Relaxed point defects in Ag2HgSnTe2Se2 (C2)

Each is one defect in a periodic cell, named by the atoms that it adds and removes. Nearby atoms may have rearranged, and its site needn't be the most stable one. Unless it was free, the lattice is the bulk crystal's, which may come from another functional.

Te in place of one Ag atom (Ag11Hg6Se12Sn6Te13, charge +1), loosely relaxed in r2SCAN+rVV10:
48
Lattice="-8.9951 6.1394 -4.532 -8.9951 -6.1394 -4.532 -8.8399 0 8.7553" pbc="T T T"
Te -15.657 1.644 -4.683
Ag -13.321 0.083 -4.641
Te -11.258 -4.678 -4.538
Sn -17.975 0.159 -4.533
Te -11.184 1.767 -4.25
Se -13.604 4.609 -2.569
Se -9.199 -1.541 -2.546
Se -18.007 -1.254 -2.376
Se -13.559 -1.289 -2.351
Hg -6.361 2.839 -2.389
Hg -11.591 -3.059 -2.327
Se -4.677 -1.258 -2.274
Hg -15.911 3.035 -2.295
Ag -15.806 -2.638 -2.239
Ag -11.19 3.813 -2.155
Ag -6.912 -2.623 -2.111
Se -8.753 4.659 -1.991
Ag -8.914 -0.011 -0.434
Te -15.552 -4.575 -0.285
Sn -22.069 0.033 -0.314
Te -11.144 1.663 -0.319
Ag -13.35 5.933 -0.31
Sn -13.435 0.085 -0.167
Te -19.983 1.824 -0.203
Ag -17.727 0.167 -0.124
Sn -4.629 0.089 -0.024
Te -11.296 -4.492 0.051
Te -6.845 1.738 0.072
Te -15.58 1.831 0.143
Se -17.988 4.481 1.496
Hg -15.839 -2.829 1.847
Se -13.434 -1.511 1.877
Se -22.334 -1.338 1.859
Se -18.028 -1.38 2.033
Se -8.88 -1.281 1.961
Ag -11.064 -2.661 2.134
Hg -10.972 3.018 2.071
Se -13.177 4.746 2.1
Ag -20.233 -2.852 2.23
Hg -20.551 3.155 2.208
Ag -15.564 3.847 2.305
Te -15.544 1.56 3.971
Ag -13.268 -0.046 4.074
Sn -17.867 0.034 4.196
Sn -8.893 0.072 4.156
Te -17.133 5.564 4.171
Te -15.431 -4.528 4.33
Te -11.138 1.649 4.454

Te in place of one Ag atom (Ag11Hg6Se12Sn6Te13, charge +2, atomic moments summing to 0.7 μB), loosely relaxed in r2SCAN+rVV10:
48
Lattice="-8.9951 6.1394 -4.532 -8.9951 -6.1394 -4.532 -8.8399 0 8.7553" pbc="T T T"
Te -11.194 -4.587 -4.722
Te -15.666 1.671 -4.716
Ag -13.462 -0.004 -4.516
Sn -9.025 0.078 -4.503
Sn -17.977 0.186 -4.469
Te -11.278 1.688 -4.34
Se -13.439 4.718 -2.457
Hg -11.272 -3.069 -2.397
Ag -15.742 -2.579 -2.356
Se -9.097 -1.412 -2.419
Se -17.998 -1.299 -2.376
Se -13.434 -1.39 -2.281
Hg -6.372 2.879 -2.315
Hg -15.62 3.108 -2.346
Ag -11.07 3.634 -2.341
Ag -6.828 -2.6 -2.191
Se -4.559 -1.333 -2.246
Se -8.721 4.666 -1.943
Te -20.107 1.759 -0.366
Te -15.618 -4.493 -0.342
Sn -22.229 -0.004 -0.254
Te -11.203 1.71 -0.307
Ag -9.006 0.031 -0.198
Sn -13.453 0.083 -0.159
Ag -13.444 6.067 -0.176
Ag -17.942 0.043 -0.063
Te -11.294 -4.475 -0.003
Sn -4.545 0.037 -0.031
Te -15.708 1.696 0.023
Te -6.779 1.665 0.105
Se -18.029 4.652 1.587
Hg -15.692 -2.906 1.91
Se -22.312 -1.359 1.939
Se -13.419 -1.447 1.939
Ag -20.102 -2.748 1.989
Ag -11.073 -2.608 2.035
Se -8.82 -1.359 2.043
Se -17.886 -1.391 2.131
Hg -20.351 3.065 2.069
Hg -11.095 3.119 2.06
Ag -15.669 3.65 2.093
Se -13.332 4.756 2.128
Te -15.589 1.65 4.025
Sn -8.939 0.139 4.122
Ag -13.42 -0.058 4.176
Te -17.334 5.546 4.231
Te -15.607 -4.553 4.385
Te -11.238 1.632 4.383

Te in place of one Hg atom (Ag12Hg5Se12Sn6Te13, charge +2), relaxed in r2SCAN+rVV10:
48
Lattice="-8.9951 6.1394 -4.532 -8.9951 -6.1394 -4.532 -8.8399 0 8.7553" pbc="T T T"
Sn -17.919 0.05 -4.713
Te -15.67 1.662 -4.696
Te -11.11 -4.632 -4.64
Ag -13.516 -0.079 -4.436
Te -11.276 1.562 -4.41
Te -11.173 -2.643 -2.525
Se -8.682 -1.455 -2.465
Se -18.117 -1.216 -2.485
Ag -16.07 -2.749 -2.43
Se -13.488 4.666 -2.419
Ag -6.373 -2.78 -2.29
Hg -15.734 3.089 -2.314
Hg -6.559 3.147 -2.302
Ag -11.192 3.433 -2.334
Se -13.769 -1.441 -2.187
Se -8.906 4.665 -2.238
Te -20.092 1.702 -0.453
Te -15.64 -4.493 -0.339
Sn -22.312 0.046 -0.293
Te -11.185 1.577 -0.287
Te -11.23 -4.412 -0.152
Ag -8.993 -0.106 -0.159
Ag -17.941 0.012 -0.072
Sn -13.52 0.089 -0.072
Sn -4.549 0.002 0.029
Te -6.805 1.608 -0.004
Te -15.752 1.691 0.053
Se -22.299 -1.333 1.902
Se -17.962 4.73 1.913
Hg -15.605 -3.062 2.026
Ag -11.132 -2.628 1.992
Se -13.446 -1.422 1.997
Hg -20.089 3.015 1.985
Ag -20.109 -2.763 2.09
Se -17.831 -1.458 2.093
Hg -11.111 3.085 2.058
Ag -15.607 3.63 2.079
Se -13.297 4.78 2.079
Se -8.87 -1.363 2.184
Sn -17.774 0.09 4.139
Te -15.537 1.701 4.079
Ag -13.371 -0.016 4.234
Ag -17.689 5.947 4.225
Ag -4.406 -0.009 4.337
Sn -8.914 0.067 4.331
Te -15.602 -4.538 4.368
Te -11.18 1.664 4.431
Se -13.143 -1.278 6.569

Te in place of one Hg atom (Ag12Hg5Se12Sn6Te13, charge +1, atomic moments summing to 0.7 μB), loosely relaxed in r2SCAN+rVV10:
48
Lattice="-8.9951 6.1394 -4.532 -8.9951 -6.1394 -4.532 -8.8399 0 8.7553" pbc="T T T"
Te -11.155 -4.543 -4.656
Te -15.699 1.609 -4.695
Sn -17.98 0.027 -4.631
Ag -13.437 -0.002 -4.519
Te -11.212 1.624 -4.398
Ag -8.964 5.998 -4.416
Te -11.258 -2.245 -2.831
Se -8.682 -1.402 -2.483
Ag -16.02 -2.862 -2.355
Se -18.067 -1.31 -2.428
Se -13.523 4.632 -2.421
Ag -6.41 -2.808 -2.263
Hg -15.772 3.039 -2.339
Hg -6.559 3.125 -2.274
Ag -11.199 3.485 -2.29
Se -13.875 -1.313 -2.229
Se -4.345 -1.288 -2.172
Se -8.881 4.636 -2.171
Te -20.105 1.707 -0.43
Te -15.598 -4.577 -0.274
Te -11.184 -4.444 -0.297
Sn -22.311 0.04 -0.277
Te -11.209 1.545 -0.299
Ag -13.309 6.087 -0.198
Ag -8.991 -0.112 -0.115
Ag -17.938 0.017 -0.088
Sn -4.507 0.004 0.05
Sn -13.557 0.078 -0.049
Te -6.785 1.574 0.017
Te -15.763 1.722 0.084
Ag -11.12 -2.782 1.882
Se -22.282 -1.357 1.902
Ag -20.065 -2.755 1.972
Se -13.409 -1.47 1.997
Hg -20.1 3.046 1.981
Hg -11.104 3.067 2.038
Se -17.979 4.772 1.983
Hg -15.594 -3.067 2.057
Se -17.799 -1.439 2.097
Ag -15.629 3.685 2.089
Se -13.283 4.768 2.105
Se -8.904 -1.412 2.209
Sn -17.723 0.128 4.138
Te -15.487 1.732 4.072
Ag -13.382 -0.058 4.227
Sn -8.909 0.032 4.35
Te -15.623 -4.568 4.392
Te -11.175 1.612 4.393

Ag in place of one Se atom (Ag13Hg6Se11Sn6Te12, charge +1), loosely relaxed in r2SCAN+rVV10:
48
Lattice="-8.9951 6.1394 -4.532 -8.9951 -6.1394 -4.532 -8.8399 0 8.7553" pbc="T T T"
Ag -15.012 -0.758 -6.365
Te -11.33 -4.334 -4.783
Te -15.768 1.659 -4.846
Te -11.313 1.6 -4.655
Ag -9.121 -5.954 -4.565
Sn -18.054 0.04 -4.536
Ag -13.623 0.203 -4.058
Ag -6.658 -2.623 -2.553
Ag -10.967 3.374 -2.59
Se -18.063 -1.51 -2.516
Hg -10.892 -3.102 -2.358
Hg -15.31 3.147 -2.381
Se -13.242 4.797 -2.394
Ag -15.639 -2.329 -2.336
Se -8.924 -1.302 -2.348
Se -8.798 4.869 -2.252
Hg -7.079 2.569 -2.204
Se -13.247 -1.461 -2.125
Se -4.362 -1.519 -2.064
Te -20.345 1.606 -0.579
Te -15.705 -4.399 -0.397
Ag -18.125 0.019 -0.306
Te -11.165 1.719 -0.332
Te -15.778 1.565 -0.159
Ag -13.551 -6.089 -0.079
Sn -13.411 0.107 -0.093
Te -11.282 -4.461 0.005
Sn -4.475 0.032 -0.041
Sn -22.406 -0.224 0.111
Ag -9.025 0.01 0.058
Te -6.743 1.648 0.292
Ag -19.611 -2.9 1.708
Hg -19.757 3.004 1.664
Ag -15.586 3.511 1.774
Se -17.869 4.825 1.943
Hg -15.382 -3.054 2.009
Ag -11.095 -2.449 1.965
Se -17.661 -1.323 2.002
Hg -11.44 3.114 2.036
Se -13.394 -1.253 2.088
Se -8.718 -1.48 2.233
Se -13.416 4.836 2.204
Te -15.69 1.735 3.995
Sn -17.893 0.003 4.183
Te -15.61 -4.557 4.28
Sn -8.915 0.067 4.292
Te -11.312 1.503 4.309
Ag -13.671 -0.071 4.575

Ag in place of one Se atom (Ag13Hg6Se11Sn6Te12, charge -1), loosely relaxed in r2SCAN+rVV10:
48
Lattice="-8.9951 6.1394 -4.532 -8.9951 -6.1394 -4.532 -8.8399 0 8.7553" pbc="T T T"
Hg -13.837 -2.397 -5.84
Te -15.788 1.587 -4.825
Sn -18.054 -0.06 -4.695
Te -11.213 -4.802 -4.555
Te -11.346 1.613 -4.577
Ag -13.612 0.012 -4.268
Ag -8.966 5.857 -4.282
Ag -15.835 -2.853 -2.687
Se -18.016 -1.395 -2.485
Ag -11.133 3.69 -2.466
Se -13.565 4.624 -2.474
Hg -11.215 -3.019 -2.384
Ag -6.805 -2.72 -2.427
Se -9.072 -1.384 -2.436
Hg -15.753 2.976 -2.411
Se -13.54 -1.519 -2.169
Se -4.525 -1.45 -2.207
Se -8.695 4.44 -2.089
Te -20.253 1.823 -0.613
Te -15.726 -4.481 -0.45
Te -11.287 1.673 -0.429
Te -6.79 1.677 -0.389
Ag -18.178 0.032 -0.187
Sn -22.31 -0.142 -0.129
Ag -9.065 0.029 -0.137
Sn -4.667 -0.035 -0.052
Sn -13.545 0.071 -0.128
Te -11.271 -4.517 -0.028
Te -15.856 1.598 -0.026
Hg -20.04 3.174 1.782
Ag -11.199 -2.418 1.887
Hg -11.26 3.197 1.93
Se -17.867 4.76 1.906
Hg -15.546 -3.201 1.985
Ag -20.007 -3.143 2.025
Se -13.568 -1.341 2.026
Se -13.416 4.801 2.024
Se -18.008 -1.421 2.081
Se -8.85 -1.331 2.115
Ag -20.765 -0.458 2.191
Ag -15.583 3.334 2.151
Sn -17.817 0.102 4.197
Te -15.676 -4.624 4.309
Ag -4.503 -0.02 4.266
Sn -8.981 0.051 4.298
Te -11.339 1.569 4.252
Ag -13.72 0.027 4.355
Te -15.764 1.873 4.45

Ag in place of one Se atom (Ag13Hg6Se11Sn6Te12, charge -3), loosely relaxed in r2SCAN+rVV10:
48
Lattice="-8.9951 6.1394 -4.532 -8.9951 -6.1394 -4.532 -8.8399 0 8.7553" pbc="T T T"
Hg -13.965 -2.295 -6.269
Te -15.74 1.536 -4.773
Sn -18.11 0.025 -4.696
Te -11.251 -4.74 -4.54
Te -11.264 1.545 -4.502
Ag -13.563 -0.142 -4.41
Ag -8.992 5.892 -4.369
Ag -15.802 -2.78 -2.61
Se -18.024 -1.36 -2.52
Se -8.953 -1.21 -2.475
Se -13.596 4.597 -2.518
Hg -11.007 -2.835 -2.434
Hg -15.821 2.985 -2.389
Ag -11.191 3.559 -2.405
Ag -6.824 -2.729 -2.341
Se -4.552 -1.376 -2.266
Se -13.511 -1.485 -2.145
Se -8.819 4.538 -2.092
Te -15.742 -4.56 -0.474
Te -20.282 1.764 -0.511
Te -11.278 1.587 -0.362
Te -6.791 1.697 -0.271
Ag -18.154 0.015 -0.188
Te -11.285 -4.368 -0.075
Sn -22.308 -0.296 -0.139
Sn -13.587 0.049 -0.072
Ag -8.99 -0.007 -0.08
Sn -4.674 -0.016 -0.069
Te -15.86 1.643 0.042
Se -18.076 -1.67 1.811
Ag -20.069 -3.331 1.892
Hg -20.134 3.101 1.929
Se -17.864 4.656 1.922
Se -13.343 4.861 1.883
Hg -15.785 -3.295 1.99
Ag -11.4 -2.45 2.039
Hg -11.25 3.198 1.965
Se -13.773 -1.353 2.097
Se -8.966 -1.432 2.142
Ag -20.525 -0.595 2.346
Ag -15.465 3.31 2.251
Sn -17.405 0.246 3.962
Ag -4.408 0.024 4.133
Te -11.404 1.384 4.138
Sn -9 -0.03 4.32
Ag -13.986 0.177 4.325
Te -15.634 -4.653 4.366
Te -15.403 2.475 4.83

Ag in place of one Se atom (Ag13Hg6Se11Sn6Te12, charge -2, atomic moments summing to 0.6 μB), relaxed in r2SCAN+rVV10:
48
Lattice="-8.9951 6.1394 -4.532 -8.9951 -6.1394 -4.532 -8.8399 0 8.7553" pbc="T T T"
Hg -13.963 -2.382 -6.2
Te -15.761 1.546 -4.806
Sn -18.089 -0.015 -4.688
Te -11.238 -4.794 -4.512
Te -11.344 1.539 -4.538
Ag -13.636 -0.156 -4.395
Ag -8.961 5.857 -4.331
Ag -15.814 -2.776 -2.669
Se -18.032 -1.367 -2.49
Se -13.582 4.572 -2.513
Hg -11.054 -2.903 -2.424
Ag -6.786 -2.729 -2.393
Se -8.981 -1.277 -2.425
Hg -15.809 2.961 -2.403
Ag -11.158 3.59 -2.438
Se -13.509 -1.53 -2.157
Se -4.53 -1.384 -2.243
Se -8.763 4.481 -2.074
Te -15.751 -4.506 -0.482
Te -20.258 1.817 -0.533
Te -11.281 1.616 -0.367
Te -6.814 1.663 -0.283
Sn -22.296 -0.189 -0.176
Ag -18.179 0.025 -0.172
Te -11.28 -4.427 -0.059
Sn -13.573 0.046 -0.113
Ag -9.031 0.004 -0.061
Sn -4.676 -0.029 -0.05
Te -15.858 1.612 0.018
Hg -20.102 3.143 1.895
Se -17.845 4.687 1.922
Se -13.381 4.887 1.901
Ag -19.976 -3.278 1.99
Hg -15.722 -3.23 1.967
Ag -11.318 -2.434 1.98
Se -18.035 -1.516 1.978
Hg -11.295 3.231 1.951
Se -13.691 -1.352 2.055
Se -8.915 -1.409 2.158
Ag -20.649 -0.541 2.244
Ag -15.486 3.305 2.201
Ag -4.458 0.034 4.123
Sn -17.579 0.233 4.131
Te -11.346 1.488 4.204
Te -15.654 -4.627 4.327
Sn -8.983 -0.002 4.329
Ag -13.866 0.115 4.308
Te -15.52 2.257 4.701

Ag in place of one Te atom (Ag13Hg6Se12Sn6Te11, charge +1), relaxed in r2SCAN+rVV10:
48
Lattice="-8.9951 6.1394 -4.532 -8.9951 -6.1394 -4.532 -8.8399 0 8.7553" pbc="T T T"
Ag -16.213 0.827 -7.501
Te -15.622 1.581 -4.758
Te -11.168 -4.494 -4.688
Ag -13.354 -0.084 -4.596
Sn -17.953 0.048 -4.539
Sn -8.976 0.123 -4.454
Ag -9.325 5.784 -4.501
Te -11.248 1.695 -4.394
Se -13.396 4.778 -2.453
Se -9.054 -1.499 -2.45
Se -17.923 -1.441 -2.45
Hg -15.618 3.29 -2.42
Ag -11.06 3.587 -2.353
Hg -11.293 -3.106 -2.287
Ag -15.641 -2.749 -2.293
Se -13.398 -1.396 -2.303
Se -4.414 -1.485 -2.176
Hg -6.293 3.048 -2.249
Se -8.689 4.753 -2.165
Ag -6.762 -2.541 -2.082
Te -20.33 1.572 -0.39
Te -15.579 -4.573 -0.191
Ag -18.039 0.008 -0.203
Ag -8.942 -0.042 -0.25
Sn -22.834 0.233 -0.208
Sn -13.356 0.157 -0.24
Te -15.733 1.588 -0.218
Te -11.088 1.739 -0.249
Sn -4.452 0.038 -0.088
Ag -13.366 6.001 -0.07
Te -11.226 -4.524 0.071
Te -6.729 1.608 0.069
Hg -15.671 -2.452 1.567
Se -22.163 -1.344 1.833
Ag -20.033 -2.83 1.88
Se -13.336 -1.284 1.93
Hg -19.968 2.98 1.906
Ag -15.526 3.376 1.863
Se -17.833 4.666 1.904
Se -17.935 -1.303 2.122
Se -8.849 -1.33 2.13
Hg -11.216 3.232 2.141
Ag -11.088 -2.666 2.174
Se -13.398 4.777 2.249
Te -15.563 1.71 4.088
Sn -8.911 0.03 4.338
Ag -13.486 -0.085 4.359
Te -11.215 1.53 4.352

Ag in place of one Te atom (Ag13Hg6Se12Sn6Te11, charge -1), loosely relaxed in r2SCAN+rVV10:
48
Lattice="-8.9951 6.1394 -4.532 -8.9951 -6.1394 -4.532 -8.8399 0 8.7553" pbc="T T T"
Ag -16.308 0.969 -7.849
Te -15.676 1.728 -4.914
Te -11.201 -4.417 -4.768
Ag -13.459 0.004 -4.617
Sn -17.928 0.086 -4.597
Ag -9.471 5.757 -4.631
Te -11.296 1.758 -4.483
Ag -6.739 -2.527 -2.489
Se -17.823 -1.444 -2.533
Ag -11 3.664 -2.471
Se -13.402 -1.388 -2.37
Se -9.064 -1.342 -2.422
Hg -15.546 3.233 -2.422
Se -13.381 4.848 -2.429
Hg -11.228 -3.039 -2.325
Se -8.643 4.843 -2.267
Se -4.424 -1.368 -2.222
Hg -6.286 3.028 -2.208
Ag -15.567 -2.889 -2.017
Te -20.432 1.525 -0.479
Te -15.78 1.493 -0.264
Te -11.192 1.777 -0.34
Sn -22.844 -0.06 -0.244
Ag -18.196 -0.102 -0.16
Sn -13.384 0.042 -0.204
Ag -9.025 0.066 -0.156
Ag -13.63 -6.022 -0.126
Sn -4.467 0.081 -0.086
Te -11.234 -4.506 0.038
Te -6.742 1.649 0.176
Te -15.73 -4.302 0.332
Ag -19.763 -2.642 1.735
Se -13.496 -1.542 1.792
Hg -20.016 3.008 1.773
Ag -15.473 3.273 1.829
Se -17.808 4.611 1.831
Se -22.081 -1.452 1.923
Se -17.598 -1.327 2.102
Se -8.797 -1.331 2.144
Hg -11.123 3.184 2.105
Se -13.322 4.713 2.074
Ag -11.113 -2.546 2.178
Hg -15.507 -3.1 3.506
Ag -13.44 -0.155 4.065
Te -15.585 1.681 4.14
Sn -17.901 0.117 4.181
Sn -8.796 0.096 4.322
Te -11.185 1.524 4.355

Ag in place of one Te atom (Ag13Hg6Se12Sn6Te11, charge -3), relaxed in r2SCAN+rVV10:
48
Lattice="-8.9951 6.1394 -4.532 -8.9951 -6.1394 -4.532 -8.8399 0 8.7553" pbc="T T T"
Te -15.715 1.691 -5.091
Ag -13.491 -0.056 -4.714
Sn -17.967 0.051 -4.679
Te -10.026 -4.483 -4.543
Te -11.358 1.77 -4.498
Ag -7.435 -4.898 -3.517
Hg -15.437 3.326 -2.656
Se -13.428 5.004 -2.566
Ag -6.778 -2.316 -2.464
Se -13.371 -1.479 -2.465
Se -17.836 -1.387 -2.546
Hg -11.046 -2.967 -2.443
Se -9.045 -1.057 -2.401
Ag -11.198 3.666 -2.443
Se -8.77 4.604 -2.18
Ag -15.575 -2.978 -2.128
Hg -6.408 2.997 -2.034
Te -15.747 1.567 -0.466
Te -20.508 1.474 -0.438
Sn -13.4 0.027 -0.315
Ag -18.142 0.067 -0.251
Te -11.304 1.862 -0.285
Sn -4.136 0.539 -0.166
Sn -22.933 -0.062 -0.127
Te -11.237 -4.48 -0.046
Ag -9.234 0.119 0.022
Te -6.863 1.501 0.201
Te -15.784 -4.341 0.284
Se -17.907 4.379 1.603
Se -13.589 -1.497 1.738
Ag -15.426 3.255 1.699
Hg -20.423 3.077 1.784
Se -22.073 -1.609 1.897
Se -17.645 -1.203 2.017
Ag -19.715 -2.872 2.093
Se -8.913 -1.445 2.125
Se -13.391 4.811 2.112
Ag -11.274 -2.632 2.183
Hg -11.165 3.284 2.191
Hg -15.381 -2.895 3.464
Ag -13.468 -0.09 4.015
Ag -17.731 5.263 3.997
Sn -17.891 0.227 4.096
Te -15.595 1.806 4.119
Sn -8.832 0.038 4.264
Ag -4.632 0.109 4.335
Te -11.18 1.552 4.4
Se -13.311 -1.211 6.488

Ag in place of one Sn atom (Ag13Hg6Se12Sn5Te12, charge -3), relaxed in r2SCAN+rVV10:
48
Lattice="-8.9951 6.1394 -4.532 -8.9951 -6.1394 -4.532 -8.8399 0 8.7553" pbc="T T T"
Te -11.224 -4.434 -4.658
Sn -17.959 0.033 -4.692
Te -15.642 1.546 -4.72
Ag -13.37 -0.018 -4.466
Te -11.222 1.625 -4.344
Se -17.933 -1.399 -2.544
Hg -6.553 3.065 -2.453
Se -13.533 4.772 -2.487
Ag -15.63 -2.667 -2.366
Hg -15.658 3.079 -2.399
Ag -11.227 3.517 -2.373
Hg -10.858 -2.911 -2.276
Se -8.892 -1.282 -2.341
Se -8.905 4.716 -2.263
Ag -6.752 -2.687 -2.174
Se -13.327 -1.451 -2.23
Se -4.495 -1.328 -2.224
Te -15.607 -4.527 -0.307
Sn -22.334 0.083 -0.252
Te -20.09 1.71 -0.339
Te -11.165 1.666 -0.271
Ag -17.913 -0.058 -0.242
Ag -13.428 6.061 -0.165
Ag -8.935 -0.052 -0.051
Sn -13.419 0.042 -0.141
Sn -4.493 0.103 -0.077
Te -11.238 -4.546 -0.03
Te -15.693 1.637 -0.03
Te -6.749 1.71 0.012
Ag -20.077 -2.735 1.891
Se -13.475 -1.477 1.929
Se -22.307 -1.325 1.909
Se -17.937 4.708 1.932
Hg -15.882 -2.95 2.01
Se -17.903 -1.373 1.972
Ag -11.146 -2.673 2.057
Hg -20.213 3.053 2.148
Hg -11.11 3.112 2.109
Ag -15.613 3.52 2.095
Se -13.305 4.768 2.145
Se -8.861 -1.4 2.213
Te -15.642 1.633 4.05
Ag -17.856 0.022 4.172
Ag -13.507 -0.024 4.191
Te -15.605 -4.468 4.368
Sn -8.887 0.041 4.365
Te -11.226 1.523 4.377
Ag -8.846 -0.004 8.747

Ag in place of one Sn atom (Ag13Hg6Se12Sn5Te12, charge -2, atomic moments summing to 0.7 μB), relaxed in r2SCAN+rVV10:
48
Lattice="-8.9951 6.1394 -4.532 -8.9951 -6.1394 -4.532 -8.8399 0 8.7553" pbc="T T T"
Te -11.208 -4.443 -4.666
Sn -17.934 0.034 -4.678
Te -15.631 1.586 -4.718
Ag -13.346 0.027 -4.498
Ag -9.004 6.114 -4.531
Te -11.13 1.601 -4.358
Se -17.907 -1.395 -2.529
Se -13.5 4.724 -2.485
Ag -15.623 -2.694 -2.379
Hg -15.696 3.085 -2.371
Hg -6.537 3.075 -2.426
Ag -11.203 3.491 -2.369
Hg -10.907 -2.938 -2.279
Se -13.335 -1.438 -2.262
Se -8.922 -1.311 -2.324
Ag -6.743 -2.668 -2.199
Se -4.488 -1.328 -2.228
Se -8.89 4.711 -2.247
Te -15.622 -4.512 -0.286
Ag -17.92 -0.021 -0.253
Sn -22.333 0.091 -0.259
Te -20.094 1.727 -0.326
Te -11.169 1.66 -0.264
Sn -13.431 0.04 -0.162
Ag -13.434 6.08 -0.2
Ag -8.956 -0.042 -0.062
Sn -4.472 0.095 -0.061
Te -11.223 -4.549 -0.011
Te -15.69 1.647 -0.006
Te -6.745 1.676 0.013
Ag -20.099 -2.765 1.874
Se -13.497 -1.46 1.927
Se -17.946 -1.378 1.941
Se -22.306 -1.317 1.908
Se -17.928 4.705 1.93
Hg -15.881 -2.934 2.04
Ag -11.171 -2.664 2.066
Hg -11.099 3.151 2.099
Ag -15.603 3.528 2.123
Se -13.305 4.786 2.13
Se -8.876 -1.389 2.208
Hg -20.215 3.08 2.152
Te -15.684 1.64 4.075
Ag -17.812 -0.08 4.168
Ag -13.527 -0.024 4.187
Te -11.24 1.526 4.346
Te -15.62 -4.477 4.375
Sn -8.897 0.042 4.365

Hg in place of one Se atom (Ag12Hg7Se11Sn6Te12, charge +2), relaxed in r2SCAN+rVV10:
48
Lattice="-8.9951 6.1394 -4.532 -8.9951 -6.1394 -4.532 -8.8399 0 8.7553" pbc="T T T"
Hg -13.462 -1.433 -6.561
Te -15.686 1.637 -4.817
Te -11.32 -4.438 -4.676
Sn -17.984 0.08 -4.601
Te -11.354 1.63 -4.559
Sn -9.033 0.108 -4.511
Ag -13.573 0.078 -4.146
Se -17.997 -1.397 -2.508
Ag -11.156 3.443 -2.457
Ag -6.73 -2.726 -2.432
Ag -15.726 -2.611 -2.355
Se -8.977 -1.366 -2.4
Hg -15.575 3.075 -2.413
Se -13.438 4.725 -2.427
Hg -11.108 -2.991 -2.304
Se -8.966 4.853 -2.284
Se -4.481 -1.442 -2.178
Se -13.405 -1.477 -2.128
Hg -7.116 2.928 -2.144
Te -20.175 1.707 -0.54
Sn -22.385 0.058 -0.377
Te -15.657 -4.448 -0.291
Ag -18.005 0.041 -0.261
Te -11.172 1.662 -0.326
Ag -9.041 -0.09 -0.069
Sn -4.534 0.001 -0.058
Ag -0.134 0.02 -0.057
Sn -13.45 0.115 -0.098
Te -15.757 1.636 -0.062
Te -11.245 -4.465 0.029
Te -6.811 1.571 0.189
Hg -20.058 3.108 1.833
Ag -19.766 -2.829 1.944
Se -17.95 4.764 1.917
Hg -15.527 -2.913 2.016
Ag -11.127 -2.45 1.984
Hg -11.188 3.139 2.013
Ag -15.661 3.513 1.966
Se -13.386 4.729 2.032
Se -17.773 -1.265 2.058
Se -13.424 -1.262 2.08
Se -8.798 -1.384 2.228
Te -15.633 1.782 4.132
Te -15.708 -4.556 4.265
Ag -4.462 0.028 4.337
Sn -8.928 0.104 4.345
Ag -13.509 0.039 4.431
Te -11.252 1.663 4.365

Hg in place of one Te atom (Ag12Hg7Se12Sn6Te11, charge +2), loosely relaxed in r2SCAN+rVV10:
48
Lattice="-8.9951 6.1394 -4.532 -8.9951 -6.1394 -4.532 -8.8399 0 8.7553" pbc="T T T"
Te -15.665 1.657 -4.777
Te -11.169 -4.467 -4.647
Sn -17.923 0.046 -4.615
Ag -13.472 -0.038 -4.648
Sn -9.02 0.112 -4.44
Te -11.302 1.656 -4.388
Ag -9.277 5.883 -4.425
Se -9.126 -1.52 -2.451
Se -17.894 -1.391 -2.465
Hg -15.632 3.273 -2.413
Ag -11.104 3.548 -2.358
Se -13.408 4.765 -2.43
Se -13.465 -1.354 -2.316
Hg -6.528 2.949 -2.26
Hg -11.449 -3.088 -2.245
Ag -15.667 -2.775 -2.206
Se -4.416 -1.507 -2.153
Se -8.754 4.699 -2.185
Ag -6.812 -2.419 -2.067
Te -20.213 1.64 -0.396
Ag -8.887 -0.068 -0.255
Te -11.08 1.676 -0.283
Sn -22.442 -0.012 -0.2
Ag -17.969 -0.004 -0.177
Sn -13.366 0.123 -0.2
Te -15.714 1.608 -0.179
Te -15.556 -4.602 -0.103
Sn -4.438 0.023 -0.066
Ag -13.342 5.98 -0.058
Te -11.218 -4.543 0.08
Te -6.71 1.602 0.131
Hg -15.706 -2.484 1.651
Ag -20.048 -2.858 1.904
Se -22.263 -1.481 1.903
Ag -15.585 3.399 1.884
Se -13.354 -1.307 1.976
Hg -19.93 3.013 1.974
Se -17.845 4.731 1.975
Ag -11.087 -2.63 2.109
Se -17.968 -1.327 2.145
Hg -11.039 3.14 2.088
Se -8.847 -1.322 2.172
Se -13.362 4.666 2.226
Te -15.584 1.654 4.071
Ag -13.481 -0.091 4.404
Sn -8.91 0.048 4.369
Te -11.222 1.543 4.361
Hg -15.86 -4.746 5.024

Hg in place of one Te atom (Ag12Hg7Se12Sn6Te11, charge -2), relaxed in r2SCAN+rVV10:
48
Lattice="-8.9951 6.1394 -4.532 -8.9951 -6.1394 -4.532 -8.8399 0 8.7553" pbc="T T T"
Te -11.299 -4.507 -4.876
Te -15.687 1.69 -4.798
Ag -13.495 -0.04 -4.658
Sn -17.928 0.014 -4.599
Te -11.302 1.714 -4.59
Sn -9.037 0.097 -4.539
Ag -9.683 5.521 -4.427
Hg -7.873 -4.784 -3.697
Ag -11.192 3.666 -2.619
Hg -11.225 -3.102 -2.461
Se -17.789 -1.424 -2.467
Se -13.389 -1.419 -2.422
Se -9.134 -1.312 -2.364
Hg -15.615 3.136 -2.36
Se -13.509 4.864 -2.401
Ag -6.833 -2.504 -2.286
Se -4.464 -1.413 -2.221
Hg -6.229 3.111 -2.221
Se -8.794 4.545 -2.087
Ag -15.546 -2.927 -2.027
Sn -22.817 0.161 -0.473
Te -20.17 1.432 -0.499
Te -11.143 1.826 -0.453
Sn -13.28 0.051 -0.268
Te -15.715 1.446 -0.173
Ag -13.614 -5.998 -0.074
Sn -4.551 0.037 -0.087
Ag -9.052 0.078 -0.059
Te -11.198 -4.508 -0.042
Ag -18.028 -0.231 0.04
Te -6.764 1.669 0.119
Te -15.728 -4.284 0.349
Ag -19.846 -2.522 1.737
Hg -19.981 3.048 1.682
Se -13.391 -1.471 1.778
Se -22.152 -1.288 1.766
Ag -15.494 3.306 1.866
Se -17.809 4.665 1.889
Hg -11.049 3.171 2.009
Se -13.273 4.662 2.015
Ag -11.079 -2.632 2.162
Se -8.795 -1.319 2.2
Se -17.54 -1.518 2.28
Hg -14.884 -2.893 3.683
Ag -13.373 -0.098 4.106
Te -15.572 1.679 4.156
Te -11.157 1.601 4.336
Sn -8.794 0.122 4.359
